Relaxed surfaces of Nb3Te2 (I4/mmm)

Miller indices refer to the conventional cell with roughly a = 3.5 Å, c = 18.9 Å. A slab's termination, or an adsorbate's site, needn't be the most stable one. Unless it was free, the lattice is the bulk crystal's, which may come from another functional.

A (001) slab (Nb3Te2), relaxed in RPBE:
5
Lattice="3.48 0 0 0 3.48 0 0 0 20.8033" pbc="T T F"
Te 0 0 7.344
Nb 1.74 1.74 8.884
Nb 0 0 10.402
Nb 1.74 1.74 11.919
Te 0 0 13.459

A (001) slab with H added as an adsorbate (HNb12Te8), relaxed in RPBE with the first 12 atoms held:
21
Lattice="6.96 0 0 0 6.96 0 0 0 20.8033" pbc="T T F"
Te 0 0 6.094
Te 3.48 0 6.094
Te 0 3.48 6.094
Te 3.48 3.48 6.094
Nb 1.74 1.74 7.634
Nb 5.22 1.74 7.634
Nb 1.74 5.22 7.634
Nb 5.22 5.22 7.634
Nb 0 0 9.152
Nb 3.48 0 9.152
Nb 0 3.48 9.152
Nb 3.48 3.48 9.152
H 1.74 0 9.912
Nb 5.22 1.742 10.664
Nb 1.74 1.782 10.693
Nb 1.74 5.178 10.693
Nb 5.22 5.218 10.664
Te 3.499 0 12.239
Te 6.941 0 12.239
Te 3.494 3.48 12.233
Te 6.946 3.48 12.233

A (001) slab with H added as an adsorbate (HNb12Te8), relaxed in RPBE with the first 12 atoms held:
21
Lattice="6.96 0 0 0 6.96 0 0 0 20.8033" pbc="T T F"
Te 0 0 6.094
Te 3.48 0 6.094
Te 0 3.48 6.094
Te 3.48 3.48 6.094
Nb 1.74 1.74 7.634
Nb 5.22 1.74 7.634
Nb 1.74 5.22 7.634
Nb 5.22 5.22 7.634
Nb 0 0 9.152
Nb 3.48 0 9.152
Nb 0 3.48 9.152
Nb 3.48 3.48 9.152
Nb 5.22 5.22 10.615
Nb 5.22 1.74 10.695
Nb 1.74 5.22 10.695
Nb 1.74 1.74 10.833
Te 3.515 3.515 12.204
Te 6.925 3.515 12.204
Te 3.515 6.925 12.204
Te 6.925 6.925 12.204
H 1.74 1.74 12.65
